Relaxed structures: I4/mcm Zr2Si(101) on P42/mnm TiO2(110)

2 cells of Zr2Si(101) on 3 of TiO2(110), with [010] along [1-10]; the film is strained by +4.8% and −2.0% in the plane and −0.1% along its normal. The learned potential PET-MAD placed the film on the substrate, for up to three pairs of terminations. DFT then relaxed up to 6 Å on each side of the interface, with the rest of the substrate held and the rest of the film rigid, and the same atoms of each slab alone.

The interface (72 O, 12 Si, 36 Ti and 24 Zr atoms), relaxed in r2SCAN+rVV10:
144
Lattice="0 6.4877 0 -8.8722 0 0 0 0 44.8" pbc="T T F"
O -8.862 6.484 7.085
O -5.905 6.484 7.085
O -2.947 6.484 7.085
Ti -7.375 0.003 8.147
Ti -4.418 0.003 8.147
Ti -1.461 0.003 8.147
O -7.389 2.026 8.213
O -4.431 2.026 8.213
O -1.474 2.026 8.213
O -7.388 4.46 8.219
O -4.43 4.46 8.219
O -1.473 4.46 8.219
Ti -8.869 3.245 8.54
Ti -5.911 3.245 8.54
Ti -2.954 3.245 8.54
O -5.915 0.003 9.623
O -2.957 0.003 9.623
O 0 0.003 9.623
O -5.915 3.242 10.338
O -2.957 3.242 10.338
O 0 3.242 10.338
Ti -8.861 6.487 11.475
Ti -5.903 6.487 11.475
Ti -2.946 6.487 11.475
O -7.394 1.298 11.585
O -4.436 1.298 11.585
O -1.479 1.298 11.585
O -7.394 5.187 11.584
O -4.437 5.187 11.584
O -1.48 5.187 11.584
Ti -7.394 3.243 11.696
Ti -4.437 3.243 11.696
Ti -1.479 3.243 11.696
O -5.915 3.244 12.872
O -2.957 3.244 12.872
O 0 3.244 12.872
O -5.915 0 13.576
O -2.957 0 13.576
O 0 0 13.576
Ti -7.394 0 14.846
Ti -4.436 0 14.846
Ti -1.479 0 14.846
O -7.394 1.974 14.846
O -4.436 1.974 14.846
O -1.479 1.974 14.846
Ti -5.915 3.244 14.846
Ti -2.957 3.244 14.846
Ti 0 3.244 14.846
O -7.394 4.514 14.846
O -4.436 4.514 14.846
O -1.479 4.514 14.846
O -5.915 0 16.116
O -2.957 0 16.116
O 0 0 16.116
O -5.915 3.244 16.82
O -2.957 3.244 16.82
O 0 3.244 16.82
Ti -5.915 0 18.09
Ti -2.957 0 18.09
Ti 0 0 18.09
O -7.394 1.27 18.09
O -4.436 1.27 18.09
O -1.479 1.27 18.09
Ti -7.394 3.244 18.09
Ti -4.436 3.244 18.09
Ti -1.479 3.244 18.09
O -7.394 5.218 18.09
O -4.436 5.218 18.09
O -1.479 5.218 18.09
O -5.915 3.244 19.359
O -2.957 3.244 19.359
O 0 3.244 19.359
O -5.915 0 20.063
O -2.957 0 20.063
O 0 0 20.063
Ti -7.374 0.003 21.313
Ti -1.473 0.003 21.253
Ti -5.914 3.241 21.272
Ti -2.954 3.252 21.292
Ti -0.008 3.262 21.29
O -7.378 4.518 21.344
O -4.454 4.522 21.333
O -1.478 4.523 21.313
Ti -4.445 6.482 21.324
O -7.398 1.968 21.382
O -4.427 1.965 21.387
O -1.486 1.969 21.379
O -8.857 6.449 22.602
O -5.916 0.005 22.737
O -2.973 6.418 22.659
O -5.906 3.294 23.349
O -0.027 3.329 23.324
O -2.955 3.413 23.328
Ti -0.053 0.221 24.419
Ti -7.443 3.329 24.435
Ti -2.902 0.023 24.496
O -1.534 1.41 24.461
Ti -4.389 3.365 24.504
Ti -5.91 6.479 24.623
Ti -1.527 3.321 24.66
O -4.39 1.331 24.83
O -7.402 1.336 24.892
O -7.469 5.246 24.884
O -1.323 5.285 24.891
O -4.404 5.239 25.021
O -8.83 3.178 25.938
O -5.977 3.117 26.018
O -2.979 3.297 26.014
Zr -8.64 5.069 26.852
Zr -4.238 1.729 26.963
Zr -7.736 1.751 27.178
Si -1.588 0.655 27.331
Zr -3.352 4.976 27.437
Si -5.955 4.002 27.509
Zr -6.044 6.234 28.845
Zr -1.611 2.857 28.941
Si -7.754 3.82 29.209
Si -3.279 0.602 29.28
Zr -5.011 2.827 29.722
Zr -0.631 6.067 29.677
Zr -7.748 1.624 30.946
Zr -3.286 4.87 30.944
Si -5.066 0.579 31.349
Si -0.621 3.822 31.338
Zr -2.35 1.607 31.713
Zr -6.794 4.858 31.677
Zr -5.039 2.839 33.01
Zr -0.603 6.083 33.01
Si -6.783 0.614 33.394
Si -2.347 3.858 33.394
Zr -8.539 2.825 33.776
Zr -4.103 6.068 33.776
Zr -2.337 1.616 35.09
Zr -6.773 4.86 35.09
Si -8.507 0.596 35.438
Si -4.071 3.84 35.438
Zr -5.81 1.601 35.863
Zr -1.374 4.845 35.863
Zr -8.403 2.803 37.068
Zr -3.966 6.047 37.068
Si -1.306 0.649 37.547
Si -5.742 3.893 37.547
Zr -3.118 2.803 37.749
Zr -7.554 6.046 37.749

The strained slab of I4/mcm Zr2Si(101) alone (12 Si and 24 Zr atoms), relaxed in r2SCAN+rVV10:
36
Lattice="0 6.4877 0 -8.8722 0 0 0 0 24" pbc="T T F"
Zr -4.274 1.647 6.615
Zr -8.709 4.892 6.616
Si -1.619 0.597 6.827
Si -6.054 3.84 6.827
Zr -7.837 1.658 7.297
Zr -3.401 4.901 7.297
Zr -1.569 2.885 8.484
Zr -6.005 6.129 8.484
Si -3.287 0.624 8.921
Si -7.723 3.868 8.921
Zr -5.014 2.847 9.28
Zr -0.578 6.091 9.28
Zr -7.718 1.645 10.585
Zr -3.281 4.889 10.585
Si -5.024 0.609 10.964
Si -0.588 3.853 10.964
Zr -2.34 1.638 11.357
Zr -6.776 4.882 11.357
Zr -5.014 2.872 12.648
Zr -0.578 6.116 12.648
Si -6.758 0.647 13.031
Si -2.322 3.891 13.031
Zr -8.514 2.858 13.413
Zr -4.078 6.101 13.413
Zr -2.312 1.649 14.728
Zr -6.748 4.893 14.728
Si -8.482 0.629 15.075
Si -4.046 3.873 15.075
Zr -5.785 1.634 15.501
Zr -1.349 4.878 15.501
Zr -8.378 2.836 16.705
Zr -3.942 6.08 16.705
Si -1.281 0.682 17.184
Si -5.717 3.926 17.184
Zr -3.093 2.836 17.386
Zr -7.53 6.079 17.386
